Relaxed crystal structures

Sc2VTe4 (Cm), relaxed in r2SCAN+rVV10:
{"group": "Cm", "cell": {"a": 14.956, "b": 4.059, "c": 7.109, "beta": 117.2}, "sites": [["Sc", "2a", 0, 0, 0], ["Sc", "2a", 0.2603, 0, 0.2867], ["V", "2a", 0.5127, 0, 0.5726], ["Te", "2a", 0.1391, 0, 0.8321], ["Te", "2a", 0.3718, 0, 0.7383], ["Te", "2a", 0.6248, 0, 0.3267], ["Te", "2a", 0.8949, 0, 0.2698]]}

LiMnTe2 (P3m1), relaxed in r2SCAN+rVV10:
{"group": "P3m1", "cell": {"a": 4.152, "c": 7.955}, "sites": [["Mn", "1b", "1/3", "2/3", 0], ["Te", "1b", "1/3", "2/3", 0.3266], ["Li", "1c", "2/3", "1/3", 0.4972], ["Te", "1c", "2/3", "1/3", 0.8439]]}

K3Fe2Te4F (Imm2), relaxed in r2SCAN+rVV10:
{"group": "Imm2", "cell": {"a": 4.207, "b": 4.198, "c": 33.817}, "sites": [["K", "2a", 0, 0, 0], ["K", "2a", 0, 0, 0.7067], ["K", "2a", 0, 0, 0.2926], ["Fe", "2b", 0, 0.5, 0.1046], ["Fe", "2b", 0, 0.5, 0.8955], ["Te", "2a", 0, 0, 0.5613], ["Te", "2a", 0, 0, 0.4388], ["Te", "2a", 0, 0, 0.1481], ["Te", "2a", 0, 0, 0.8521], ["F", "2b", 0, 0.5, 0.2494]]}

KFeTe2 (I-4m2), relaxed in r2SCAN+rVV10:
{"group": "I-4m2", "cell": {"a": 4.216, "c": 14.086}, "sites": [["K", "2a", 0, 0, 0], ["Fe", "2c", 0, 0.5, 0.25], ["Te", "4e", 0, 0, 0.3534]]}

Cs3Fe2Te4F (Imm2), relaxed in r2SCAN+rVV10:
{"group": "Imm2", "cell": {"a": 4.298, "b": 4.301, "c": 37.652}, "sites": [["Cs", "2a", 0, 0, 0], ["Cs", "2a", 0, 0, 0.7017], ["Cs", "2a", 0, 0, 0.2982], ["Fe", "2b", 0, 0.5, 0.1009], ["Fe", "2b", 0, 0.5, 0.8991], ["Te", "2a", 0, 0, 0.5633], ["Te", "2a", 0, 0, 0.4367], ["Te", "2a", 0, 0, 0.1385], ["Te", "2a", 0, 0, 0.8616], ["F", "2b", 0, 0.5, 0.2499]]}

CsFeTe2 (I-4m2), relaxed in r2SCAN+rVV10:
{"group": "I-4m2", "cell": {"a": 4.292, "c": 15.213}, "sites": [["Cs", "2a", 0, 0, 0], ["Fe", "2c", 0, 0.5, 0.25], ["Te", "4e", 0, 0, 0.3432]]}

MgV2Te3 (Cmc21), relaxed in r2SCAN+rVV10:
{"group": "Cmc2_1", "cell": {"a": 4.169, "b": 21.56, "c": 6.355}, "sites": [["V", "4a", 0, -0.0026, 0], ["Mg", "4a", 0, 0.3358, -0.0004], ["V", "4a", 0, 0.6674, 0.0003], ["Te", "4a", 0, 0.1091, 0.2333], ["Te", "4a", 0, 0.4462, 0.259], ["Te", "4a", 0, 0.778, 0.2565]]}

LiCrVTe3 (Cmc21), relaxed in r2SCAN+rVV10:
{"group": "Cmc2_1", "cell": {"a": 4.097, "b": 20.991, "c": 6.283}, "sites": [["V", "4a", 0, -0.0027, 0], ["Li", "4a", 0, 0.3339, 0.0038], ["Cr", "4a", 0, 0.6691, 0.0056], ["Te", "4a", 0, 0.1113, 0.229], ["Te", "4a", 0, 0.4444, 0.2647], ["Te", "4a", 0, 0.7792, 0.2666]]}

MgV2Te2Se (Ama2), relaxed in r2SCAN+rVV10:
{"group": "Ama2", "cell": {"a": 6.334, "b": 6.905, "c": 12.143}, "sites": [["Mg", "4a", 0, 0, 0.01], ["V", "4a", 0, 0, 0.3118], ["V", "4a", 0, 0, 0.6604], ["Se", "4b", 0.25, 0.8285, 0.1612], ["Te", "4b", 0.25, 0.3438, -0.0104], ["Te", "4b", 0.25, 0.834, 0.8256]]}
